Relaxed point defects in YF3 (Pnma)

Each is one defect in a periodic cell, named by the atoms that it adds and removes. Nearby atoms may have rearranged, and its site needn't be the most stable one. Unless it was free, the lattice is the bulk crystal's, which may come from another functional.

One interstitial Mg atom (F72MgY24, charge +2), loosely relaxed in r2SCAN:
97
Lattice="6.3779 -6.8623 4.3746 -6.3779 -6.8623 -4.3746 6.3779 0 -8.7491" pbc="T T T"
F 2.066 -6.39 -11.599
Y 2.308 -8.553 -10.768
F 1.092 -7.29 -9.296
Y 5.515 -8.47 -9.202
F 2.917 -5.107 -9.239
Y 5.522 -1.755 -9.039
F 5.436 -13.292 -8.255
F 3.456 -8.598 -8.294
Y 0.859 -5.236 -8.333
F 5.254 -3.869 -8.259
F 5.476 -10.788 -8.191
F -1.052 -6.465 -8.207
F 5.283 -6.414 -8.236
F 8.207 -10.709 -7.15
F 6.639 -8.516 -7.155
F 2.249 -10.732 -7.075
F 2.232 -6.459 -7.077
F 8.496 -6.374 -7.085
F 2.156 -3.851 -7.11
F 8.484 -3.839 -7.122
F 0.206 -8.552 -6.971
F 6.493 -1.74 -6.963
Y 3.967 -12.166 -6.918
Y 4.067 -5.15 -6.764
Mg 6.378 -10.286 -6.582
Y 2.412 -8.591 -6.289
Y 8.786 -8.401 -6.242
F -0.109 -5.183 -6.176
F 6.258 -5.104 -6.193
Y 2.377 -1.751 -6.214
F -2.162 -7.279 -6.069
F 4.258 -0.468 -6.078
F 6.109 -12.052 -5.998
F 4.545 -9.865 -6.013
F 4.267 -3.003 -6.039
F 4.308 -7.315 -5.939
F 7.285 -9.783 -4.972
F 1.072 -9.854 -4.937
F 1.079 -7.281 -4.921
F 7.317 -7.275 -4.904
F 1.055 -3.016 -4.865
F 7.498 -2.974 -4.898
F 3.084 -12.025 -4.786
F 9.458 -5.19 -4.763
F -3.237 -5.06 -4.768
Y -0.821 -8.543 -4.714
F 3.044 -5.118 -4.743
Y 5.582 -1.718 -4.656
Y 5.412 -8.451 -4.283
Y 0.845 -11.989 -4.173
Y 0.813 -5.16 -4.069
Y 7.229 -5.087 -4.117
F -3.047 -8.588 -4.041
F 3.238 -8.64 -4.018
F 9.67 -8.511 -4.022
F 3.34 -1.703 -4.019
F -1.059 -10.686 -3.923
F -1.086 -6.422 -3.866
F 5.347 -3.822 -3.865
F 5.377 -10.711 -3.773
F 5.307 -6.307 -3.836
F -1.077 -3.847 -3.845
F 2.128 -10.734 -2.714
F 8.458 -6.47 -2.715
F 2.155 -6.425 -2.72
F 2.118 -3.873 -2.693
F 2.084 -13.223 -2.617
F 0.102 -8.516 -2.608
F 0.098 -1.73 -2.561
Y 4.038 -12.004 -2.501
Y -2.417 -5.116 -2.494
F 6.564 -8.554 -2.449
Y 4.022 -5.1 -2.443
F -0.194 -12.006 -1.964
Y 2.351 -1.742 -1.969
Y 2.333 -8.562 -1.91
F 6.277 -5.111 -1.851
F 4.281 -7.335 -1.779
F -0.21 -5.153 -1.815
F -2.162 -9.854 -1.674
F 4.25 -9.826 -1.702
F -2.236 -7.245 -1.704
F -2.255 -2.975 -1.705
F 4.256 -2.968 -1.722
F 0.999 -9.853 -0.637
F 1.05 -7.238 -0.575
F 1.065 -0.542 -0.571
F 7.468 -7.303 -0.451
F 1.026 -3.021 -0.549
F 3.034 -5.136 -0.392
Y 5.53 -8.575 -0.237
Y 0.967 -12.119 -0.141
Y 0.793 -5.122 0.242
F 3.291 -8.546 0.379
F 5.286 -6.398 0.416
Y 3.998 -5.087 1.803
F 4.295 -7.233 2.677

One interstitial Mg atom (F72MgY24), loosely relaxed in r2SCAN:
97
Lattice="6.3779 -6.8623 4.3746 -6.3779 -6.8623 -4.3746 6.3779 0 -8.7491" pbc="T T T"
F 2.277 -6.59 -11.535
Y 2.424 -8.654 -10.637
F 1.936 -4.483 -10.257
F 1.151 -7.308 -9.277
Y 5.625 -8.64 -8.969
Y 5.596 -1.754 -8.988
F 3.323 -5.496 -8.729
Y 0.913 -5.135 -8.49
F 3.374 -8.637 -8.343
F -0.978 -6.464 -8.261
F 5.467 -10.765 -8.221
F 5.529 -6.524 -8.15
F 5.4 -3.922 -8.201
F 2.098 -10.743 -7.064
F 8.58 -6.484 -7.092
F 8.576 -3.911 -7.078
F 0.124 -8.574 -6.972
F 2.191 -3.897 -7.049
Y 4.013 -12.02 -6.898
F 6.595 -8.7 -6.9
F 2.017 -6.434 -6.932
F 6.567 -1.727 -6.925
Y 4.106 -5.179 -6.716
Y 2.321 -8.567 -6.344
Y 2.371 -1.741 -6.319
Y 8.775 -8.648 -6.174
F 6.302 -5.119 -6.15
F 6.071 -12.124 -6.124
F 4.241 -9.869 -6.086
F -2.156 -7.305 -6.095
F 4.261 -7.321 -6.103
F -0.277 -5.108 -6.141
F 4.291 -2.988 -6.065
F 4.221 -0.447 -6.042
F 1.003 -9.825 -4.939
F -5.31 -7.326 -4.926
F 7.394 -7.226 -4.94
F 1.033 -2.98 -4.942
F 7.467 -3.013 -4.885
F 3.058 -12.035 -4.834
F 0.988 -7.313 -4.814
Y 5.536 -8.555 -4.691
Y -0.903 -8.55 -4.669
F 3.024 -5.124 -4.731
F 9.455 -5.145 -4.736
Y 5.585 -1.708 -4.694
F 7.428 -9.643 -4.598
Y 0.816 -11.972 -4.145
F 3.311 -8.535 -4.135
Y 0.734 -5.109 -4.131
Y 7.207 -5.145 -4.09
F -3.033 -8.648 -3.989
F 9.754 -8.582 -3.967
F 3.348 -1.737 -4.032
F -1.069 -10.726 -3.852
F 5.315 -10.695 -3.864
F 5.268 -6.406 -3.898
F 5.322 -3.851 -3.88
F -1.15 -3.759 -3.886
F 11.693 -6.495 -3.835
F -1.157 -6.37 -3.801
F 2.103 -13.341 -2.857
F 2.161 -10.676 -2.906
F 8.508 -6.463 -2.758
F 2.08 -6.342 -2.77
F 2.104 -3.826 -2.763
Y 4.011 -12.086 -2.694
F 0.058 -8.605 -2.588
F 0.16 -1.715 -2.64
F 6.421 -8.509 -2.532
Y 3.99 -5.106 -2.502
Y 2.235 -8.47 -2.234
Y -2.345 -5.226 -2.07
Y 2.334 -1.717 -1.972
F -0.086 -12.015 -1.782
F 6.208 -5.162 -1.84
F -0.066 -5.114 -1.813
F 4.148 -7.288 -1.734
F 4.231 -2.997 -1.696
F -2.078 -9.94 -1.6
F 4.066 -9.828 -1.623
F -2.059 -7.429 -1.589
F -2.095 -3.039 -1.536
F 2.874 -12.077 -0.812
F 1.286 -9.853 -0.633
F 1.136 -7.343 -0.599
F 7.474 -7.249 -0.598
F 1.095 -3.012 -0.535
Y 5.615 -8.452 -0.364
F 3.07 -5.153 -0.429
Mg 3.218 -10.369 0.073
Y 0.92 -5.184 0.273
Y 0.898 -12.127 0.417
F 3.51 -8.482 0.477
F 5.35 -6.404 0.491
Y 4.088 -5.19 1.958
F 4.303 -7.327 2.744

One interstitial Mg atom (F72MgY24, charge -2), loosely relaxed in r2SCAN:
97
Lattice="6.3779 -6.8623 4.3746 -6.3779 -6.8623 -4.3746 6.3779 0 -8.7491" pbc="T T T"
F 2.095 -6.518 -11.561
Y 2.321 -8.584 -10.636
F 3.996 -2.76 -10.341
F 1.089 -7.28 -9.242
Y 5.547 -8.575 -9.105
F 3.057 -5.073 -8.989
Y 5.534 -1.8 -9.035
Y 0.871 -5.115 -8.516
F 3.333 -8.615 -8.398
F 5.301 -6.32 -8.33
F 5.238 -10.676 -8.237
F -1.039 -6.462 -8.192
F 5.453 -3.675 -7.723
F 2.117 -10.691 -7.166
F 8.421 -10.727 -7.056
F 2.194 -6.456 -7.122
F 8.433 -6.386 -7.121
F 2.166 -3.818 -7.108
F 8.498 -3.829 -7.098
F 0.129 -8.658 -6.971
F 6.397 -8.554 -6.98
Y 3.957 -12.018 -6.867
F 6.502 -1.575 -6.886
Y 4.034 -5.12 -6.759
Y -2.208 -5.114 -6.729
Y 8.595 -8.512 -6.427
F 0.096 -5.107 -6.404
Y 2.399 -8.585 -6.336
Y 2.335 -1.707 -6.307
F 6.161 -12.016 -6.156
F 4.263 -7.31 -6.064
F 4.229 -9.88 -6.04
F 6.172 -5.269 -6.045
F 4.203 -0.401 -6
F -2.169 -7.358 -5.939
F 4.14 -2.987 -5.874
F 1.152 -9.958 -4.951
F 1.077 -7.38 -5.016
F 2.934 -12.018 -4.927
F 7.426 -9.82 -4.919
F -5.364 -7.287 -4.924
F 7.414 -7.305 -4.905
F 1.038 -2.989 -4.946
F 7.377 -3.004 -4.928
Y -0.717 -8.828 -4.757
F 3.031 -5.173 -4.781
F 9.365 -5.112 -4.788
Y 5.524 -1.692 -4.679
Y 5.528 -8.585 -4.645
Y 0.666 -5.227 -4.224
Mg -2.623 -6.416 -4.088
Y 7.164 -5.154 -4.083
Y 0.884 -12.052 -4.043
F 3.361 -8.615 -4.003
F 3.342 -1.7 -3.966
F -1.063 -10.815 -3.894
F 5.335 -10.704 -3.873
F 9.766 -8.532 -3.86
F -2.993 -8.443 -3.946
F 11.625 -6.394 -3.851
F 5.287 -6.458 -3.828
F 5.291 -3.859 -3.812
F -0.845 -7.048 -3.611
F -0.805 -3.557 -3.444
F 2.229 -13.345 -2.83
F 2.231 -10.719 -2.769
F 2.218 -6.571 -2.844
F 8.464 -6.433 -2.753
F 2.077 -3.877 -2.762
F 0.244 -8.883 -2.578
F 6.507 -8.564 -2.593
Y 3.942 -5.185 -2.507
F 0.136 -1.533 -2.545
F 0.222 -5.527 -2.019
Y 2.287 -1.723 -2.02
Y 2.377 -8.619 -1.912
Y -1.85 -4.846 -1.876
F -0.183 -11.981 -1.8
F 6.206 -5.14 -1.79
F -2.137 -9.853 -1.729
F 4.26 -7.299 -1.652
F 4.302 -9.849 -1.586
F -2.206 -7.27 -1.602
F 4.148 -3.038 -1.648
F 2.556 -12.138 -0.73
F 1.047 -9.867 -0.462
F 1.054 -7.355 -0.532
F 7.419 -7.29 -0.548
F 1.228 -2.879 -0.459
F 3.046 -5.162 -0.422
Y 5.553 -8.546 -0.242
Y 0.784 -5.003 0.12
Y 0.718 -11.988 0.366
F 3.312 -8.545 0.35
F 5.311 -6.433 0.54
Y 3.967 -5.172 1.898
F 4.148 -7.231 2.726

One interstitial Mg atom (F72MgY24, charge -4), loosely relaxed in r2SCAN:
97
Lattice="6.3779 -6.8623 4.3746 -6.3779 -6.8623 -4.3746 6.3779 0 -8.7491" pbc="T T T"
F 2.216 -6.482 -11.541
Y 2.391 -8.57 -10.619
F 3.979 -2.686 -10.372
F 1.149 -7.281 -9.203
Y 5.608 -8.582 -9.121
F 2.98 -5.211 -9.055
Y 5.485 -1.839 -8.912
Y 0.865 -5.139 -8.466
F 3.384 -8.607 -8.387
F -1.082 -6.434 -8.325
F 5.273 -10.682 -8.209
F 5.365 -6.41 -8.219
F 5.868 -3.607 -7.424
F 8.546 -3.763 -7.18
F 8.535 -10.79 -7.055
F 2.142 -10.659 -7.138
F 2.276 -6.473 -7.103
F 8.351 -6.304 -7.117
F 2.188 -3.875 -7.143
F 0.167 -8.646 -7.041
F 6.4 -8.583 -6.976
Y 3.967 -12.035 -6.854
F 6.579 -1.402 -6.861
Y 4.104 -5.073 -6.835
Y -2.226 -5.12 -6.739
Y 8.577 -8.48 -6.45
F 0.022 -5.505 -6.426
Y 2.465 -8.567 -6.311
F 6.21 -12.036 -6.166
F 4.271 -9.903 -5.995
F -2.225 -7.34 -5.983
F 4.3 -7.322 -6.016
Y 2.226 -1.75 -6.006
F 4.189 -0.405 -6.025
F 10.337 -7.144 -5.924
F 6.117 -5.375 -5.914
F 4.126 -3 -5.894
F 0.65 -3.404 -5.353
F 7.421 -9.862 -4.973
Y -0.798 -8.874 -4.961
F 1.122 -7.43 -5.026
F 7.43 -3.016 -4.966
F 2.934 -11.967 -4.921
F 1.15 -9.904 -4.931
F -5.343 -7.28 -4.852
F 7.442 -7.309 -4.912
F 3.102 -5.218 -4.808
F 9.346 -5.009 -4.794
Y 5.58 -1.686 -4.767
Y 5.578 -8.575 -4.617
Mg -2.645 -6.528 -4.16
Y 0.586 -5.317 -4.222
Y 0.833 -11.959 -4.048
F 3.415 -8.616 -3.961
Y 7.176 -5.147 -4.04
F -1.106 -10.729 -3.868
F -2.911 -8.49 -3.858
F 11.611 -6.378 -3.865
F 5.309 -3.834 -3.868
F 3.566 -1.65 -3.943
F 5.376 -10.702 -3.792
F 9.816 -8.636 -3.749
F -0.827 -7.152 -3.744
F 5.348 -6.47 -3.741
F -0.678 -3.557 -3.281
F 2.168 -13.288 -2.909
F 2.005 -3.998 -2.889
F 2.245 -10.685 -2.76
F 2.18 -6.595 -2.821
F 8.534 -6.422 -2.815
F 6.573 -8.548 -2.655
Y 3.918 -5.181 -2.562
F 0.276 -8.853 -2.449
Y 2.022 -1.739 -2.337
F -0.226 -1.376 -2.294
F 0.081 -5.589 -1.989
Y -1.989 -4.799 -1.917
F -0.189 -11.924 -1.776
Y 2.453 -8.609 -1.845
F 6.129 -4.87 -1.801
F -2.124 -9.865 -1.666
F 4.018 -3.047 -1.736
F 4.285 -7.264 -1.631
F -2.133 -7.243 -1.599
F 4.318 -9.876 -1.527
F 7.201 -6.912 -0.883
F 2.557 -12.15 -0.752
F 1.131 -2.933 -0.631
F 1.108 -7.347 -0.488
F 3.032 -5.165 -0.464
F 1.114 -9.879 -0.379
Y 5.698 -8.548 -0.135
Y 0.771 -5.003 0.081
Y 0.735 -12.022 0.372
F 3.304 -8.503 0.387
F 5.288 -6.356 0.589
Y 3.934 -5.149 1.902

One interstitial Mg atom (F72MgY24, charge -3, atomic moments summing to 0.8 μB), loosely relaxed in r2SCAN:
97
Lattice="6.3779 -6.8623 4.3746 -6.3779 -6.8623 -4.3746 6.3779 0 -8.7491" pbc="T T T"
F 2.177 -6.488 -11.529
Y 2.357 -8.578 -10.613
F 3.966 -2.706 -10.352
F 1.107 -7.289 -9.198
Y 5.59 -8.578 -9.133
F 3.005 -5.178 -9.033
Y 5.51 -1.849 -8.921
Y 0.859 -5.129 -8.502
F 3.354 -8.609 -8.399
F 5.352 -6.386 -8.255
F 5.269 -10.671 -8.223
F -1.068 -6.46 -8.227
F 5.791 -3.657 -7.497
F 2.115 -10.669 -7.154
F 2.188 -3.844 -7.162
F 8.505 -10.777 -7.061
F 2.222 -6.456 -7.108
F 8.358 -6.326 -7.13
F 8.53 -3.792 -7.139
F 0.128 -8.658 -7.003
F 6.385 -8.569 -6.985
Y 3.961 -12.005 -6.878
Y 4.082 -5.112 -6.814
F 6.539 -1.454 -6.845
Y -2.214 -5.109 -6.722
Y 8.573 -8.489 -6.475
F 0.078 -5.22 -6.407
Y 2.416 -8.571 -6.331
Y 2.321 -1.721 -6.28
F 6.181 -12.033 -6.168
F 4.237 -9.885 -6.031
F -2.225 -7.351 -5.969
F 4.262 -7.318 -6.043
F 10.355 -7.162 -5.961
F 4.212 -0.388 -6.034
F 6.11 -5.378 -5.936
F 4.155 -2.993 -5.942
F 0.971 -3.126 -5.111
F 7.42 -9.848 -4.976
F 1.087 -7.399 -5.034
F 7.381 -3.015 -4.952
F 2.929 -11.991 -4.944
F 1.139 -9.926 -4.945
Y -0.781 -8.846 -4.852
F 7.441 -7.318 -4.911
F -5.337 -7.287 -4.838
F 3.07 -5.194 -4.808
F 9.348 -5.038 -4.782
Y 5.527 -1.692 -4.71
Y 5.548 -8.58 -4.644
Y 0.649 -5.272 -4.219
Y 0.869 -11.999 -4.059
Mg -2.651 -6.501 -4.139
Y 7.159 -5.153 -4.062
F 3.364 -1.688 -4.068
F 3.387 -8.614 -3.985
F -1.084 -10.779 -3.892
F 5.344 -10.707 -3.857
F 11.602 -6.377 -3.874
F 9.776 -8.586 -3.804
F -2.906 -8.481 -3.839
F 5.314 -6.481 -3.773
F 5.285 -3.849 -3.839
F -0.834 -7.079 -3.69
F -0.704 -3.566 -3.346
F 2.182 -13.294 -2.872
F 2.253 -10.693 -2.769
F 2.198 -6.583 -2.83
F 8.501 -6.428 -2.792
F 2.028 -3.969 -2.821
F 6.573 -8.575 -2.673
F 0.262 -8.863 -2.517
Y 3.933 -5.184 -2.53
F -0.211 -1.417 -2.269
Y 2.062 -1.724 -2.219
F 0.121 -5.557 -2.001
Y 2.44 -8.617 -1.881
Y -1.958 -4.813 -1.91
F -0.184 -11.945 -1.785
F 6.197 -5.05 -1.801
F -2.127 -9.867 -1.682
F 4.074 -3.032 -1.718
F 4.292 -7.283 -1.625
F -2.157 -7.246 -1.592
F 4.357 -9.858 -1.54
F 2.554 -12.139 -0.742
F 7.377 -7.173 -0.687
F 1.102 -7.359 -0.517
F 1.175 -2.917 -0.547
F 1.101 -9.868 -0.413
F 3.054 -5.169 -0.44
Y 5.642 -8.542 -0.108
Y 0.789 -5.012 0.079
Y 0.727 -12.014 0.366
F 3.337 -8.525 0.367
F 5.327 -6.389 0.571
Y 3.948 -5.157 1.902

One interstitial Mg atom (F72MgY24, charge -1, atomic moments summing to 0.7 μB), relaxed in r2SCAN:
97
Lattice="6.3779 -6.8623 4.3746 -6.3779 -6.8623 -4.3746 6.3779 0 -8.7491" pbc="T T T"
Y 2.46 -8.703 -10.607
F 1.856 -4.886 -10.327
F 1.152 -7.323 -9.258
Y 5.676 -8.661 -8.953
Y 5.588 -1.705 -8.971
F 3.325 -5.367 -8.686
Y 0.895 -5.148 -8.43
F 3.378 -8.668 -8.336
F 5.488 -10.76 -8.197
F -0.986 -6.48 -8.198
F 5.516 -6.494 -8.164
F 5.435 -3.886 -8.156
Y 7.391 -12.088 -8.016
F 2.091 -10.738 -7.077
F 8.571 -6.465 -7.11
F 8.578 -3.922 -7.077
F 0.124 -8.562 -6.968
F 2.15 -3.872 -7.011
Y 3.998 -12.018 -6.925
F 2.033 -6.435 -6.933
F 6.573 -1.716 -6.902
F 6.482 -8.549 -6.847
Y 4.121 -5.159 -6.706
Y 2.326 -8.574 -6.341
Y 2.383 -1.725 -6.293
Y 8.763 -8.592 -6.211
F 4.227 -9.874 -6.077
F 4.241 -7.308 -6.095
F -0.271 -5.114 -6.132
F 6.314 -5.148 -6.139
F 4.29 -2.985 -6.053
F 5.949 -12.092 -5.997
F -2.187 -7.274 -6.048
F 4.228 -0.444 -6.026
F 1.002 -9.824 -4.958
F -5.335 -7.304 -4.95
F 7.404 -7.259 -4.88
F 1.026 -2.977 -4.927
F 7.457 -3.028 -4.879
F 3.058 -12.042 -4.847
F 7.441 -9.776 -4.757
F 1.016 -7.308 -4.817
F 9.437 -5.144 -4.758
Y 5.558 -8.573 -4.707
Y -0.903 -8.549 -4.689
F 3.02 -5.109 -4.733
Y 5.585 -1.701 -4.694
Y 0.806 -11.973 -4.127
F 3.333 -8.531 -4.15
Y 7.205 -5.162 -4.082
Y 0.734 -5.092 -4.109
F -3.007 -8.747 -4.005
F 3.342 -1.73 -4.03
F -1.096 -10.721 -3.925
F 9.748 -8.573 -3.931
F 5.263 -6.412 -3.907
F 5.325 -3.858 -3.902
F -1.167 -3.77 -3.874
F 5.312 -10.671 -3.807
F 11.695 -6.473 -3.809
F -1.124 -6.392 -3.796
F 2.194 -10.651 -2.974
F 2.115 -13.354 -2.887
F -3.982 -6.786 -2.856
F 2.095 -6.322 -2.778
F 2.116 -3.809 -2.759
Y 3.977 -12.067 -2.671
F 8.509 -6.455 -2.747
F 0.158 -1.716 -2.667
F 0.059 -8.589 -2.639
F 6.463 -8.545 -2.566
Y 3.998 -5.09 -2.503
Y 2.231 -8.462 -2.268
Y -2.314 -5.253 -2.064
F -0.089 -11.996 -1.947
F 6.214 -5.158 -1.859
Y 2.318 -1.694 -1.943
F 4.157 -7.293 -1.763
F -0.023 -5.086 -1.836
F 4.247 -2.969 -1.756
F -2.039 -9.965 -1.596
F 4.044 -9.826 -1.586
F -2.022 -7.458 -1.538
F -2.116 -3.035 -1.503
F 2.779 -12.014 -0.86
F 1.29 -9.804 -0.755
F 1.136 -7.309 -0.616
F 7.452 -7.247 -0.612
F 1.08 -2.996 -0.536
Y 5.607 -8.47 -0.375
F 3.061 -5.137 -0.446
Mg 3.142 -10.348 0.124
Y 0.91 -5.164 0.261
F 5.314 -6.406 0.417
F 3.544 -8.463 0.485
Y 4.113 -5.195 1.938
F 4.337 -7.302 2.73

One interstitial Mg atom (F72MgY24, charge +1, atomic moments summing to 0.7 μB), loosely relaxed in r2SCAN:
97
Lattice="6.3779 -6.8623 4.3746 -6.3779 -6.8623 -4.3746 6.3779 0 -8.7491" pbc="T T T"
F 2.235 -6.439 -11.392
Y 2.384 -8.62 -10.653
F 1.089 -7.32 -9.254
Y 5.609 -8.658 -8.969
F 3.005 -5.179 -8.967
Y 5.572 -1.776 -9.026
Y 0.816 -5.161 -8.418
F 3.368 -8.61 -8.339
F -1.049 -6.465 -8.262
F 5.367 -6.474 -8.254
F 5.333 -3.948 -8.3
F 5.432 -10.766 -8.202
F 2.116 -10.749 -7.065
F 8.348 -10.609 -7.068
F 8.551 -6.464 -7.051
F 8.552 -3.901 -7.072
F 0.128 -8.566 -6.961
F 2.089 -6.437 -7.013
F 2.116 -3.877 -7.019
Y 4.014 -12.023 -6.853
F 6.542 -8.556 -6.893
F 6.546 -1.747 -6.949
Y 4.037 -5.175 -6.812
Y 2.336 -8.587 -6.327
Y 2.383 -1.728 -6.288
F 6.256 -5.164 -6.187
F -0.215 -5.146 -6.198
F 6.224 -12.068 -6.138
F 4.256 -9.881 -6.073
Y 8.735 -8.538 -6.126
F 4.251 -7.307 -6.067
F 4.285 -3.012 -6.091
F -2.16 -7.283 -6.042
F 4.251 -0.448 -6.045
F 1.016 -9.839 -4.925
F -5.314 -7.357 -4.87
F 1.049 -7.318 -4.861
F 1.081 -2.957 -4.899
F 7.459 -3.025 -4.893
F 3.056 -12.043 -4.797
F 7.418 -9.863 -4.814
F 7.415 -7.286 -4.84
F 3.06 -5.139 -4.776
Y 5.533 -8.581 -4.677
F 9.447 -5.167 -4.722
Y 5.57 -1.742 -4.677
Y -0.871 -8.553 -4.647
Y 0.838 -5.117 -4.156
Y 0.813 -11.976 -4.13
F 3.337 -8.583 -4.078
Y 7.202 -5.147 -4.085
F -3.042 -8.602 -3.979
F 9.71 -8.598 -3.982
F 3.36 -1.724 -4.016
F 5.322 -3.87 -3.864
F -1.034 -3.757 -3.871
F -1.062 -10.726 -3.83
F 5.273 -10.709 -3.833
F 11.68 -6.5 -3.82
F -1.022 -6.409 -3.785
F 5.294 -6.441 -3.846
F 2.147 -10.698 -2.857
F 2.089 -13.353 -2.813
F 2.151 -6.394 -2.782
F 2.177 -3.838 -2.766
F 8.521 -6.448 -2.724
Y 3.969 -12.094 -2.632
F 0.096 -8.641 -2.552
F 0.153 -1.712 -2.582
F 6.468 -8.586 -2.545
Y 4.023 -5.13 -2.463
Y 2.265 -8.512 -2.155
Y -2.097 -5.301 -2.024
Y 2.354 -1.739 -1.935
F 6.225 -5.162 -1.817
F 0.113 -5.111 -1.837
F -0.116 -12.022 -1.744
F 4.174 -7.338 -1.659
F 4.256 -2.995 -1.662
F -2.112 -9.944 -1.587
F -2.065 -7.488 -1.631
F -2.169 -3.026 -1.623
F 4.071 -9.906 -1.529
F 2.772 -12.07 -0.716
F 1.111 -7.342 -0.553
F 7.466 -7.251 -0.582
F 1.334 -9.885 -0.544
F 1.088 -3.029 -0.52
F 3.069 -5.174 -0.392
Y 5.637 -8.476 -0.329
Mg 3.317 -10.491 0.216
Y 0.906 -5.184 0.303
Y 0.801 -12.178 0.392
F 5.345 -6.419 0.522
F 3.464 -8.608 0.556
Y 4.072 -5.163 1.96
F 4.287 -7.305 2.757
